Relaxed crystal structures

Mg3AlN3 (R3m), relaxed in r2SCANh:
{"group": "R3m", "cell": {"a": 3.352, "c": 25.266}, "sites": [["Al", "3a", 0, 0, 0.135], ["Mg", "3a", 0, 0, 0.8751], ["Mg", "3a", 0, 0, 0.292], ["Mg", "3a", 0, 0, 0.7026], ["N", "3a", 0, 0, -0.0036], ["N", "3a", 0, 0, 0.2104], ["N", "3a", 0, 0, 0.7845]]}

MgSiN2 (R-3m), relaxed in r2SCANh:
{"group": "R-3m", "cell": {"a": 2.819, "c": 14.504}, "sites": [["Mg", "3a", 0, 0, 0], ["Si", "3b", 0, 0, 0.5], ["N", "6c", 0, 0, 0.2368]]}

MgSiN2 (I-42d), relaxed in r2SCANh:
{"group": "I-42d", "cell": {"a": 4.584, "c": 7.988}, "sites": [["Mg", "4a", 0, 0, 0], ["Si", "4b", 0, 0, 0.5], ["N", "8d", 0.3127, 0.25, 0.125]]}

MgSiN2 (Pmc21), relaxed in r2SCANh:
{"group": "Pmc2_1", "cell": {"a": 2.999, "b": 5.625, "c": 4.98}, "sites": [["Si", "2a", 0, 0.3475, 0], ["Mg", "2b", 0.5, 0.8294, 0.9875], ["N", "2a", 0, 0.3778, 0.3461], ["N", "2b", 0.5, 0.8072, 0.4115]]}

MgGeN2 (I-42d), relaxed in r2SCANh:
{"group": "I-42d", "cell": {"a": 4.669, "c": 8.532}, "sites": [["Mg", "4a", 0, 0, 0], ["Ge", "4b", 0, 0, 0.5], ["N", "8d", 0.2895, 0.25, 0.125]]}
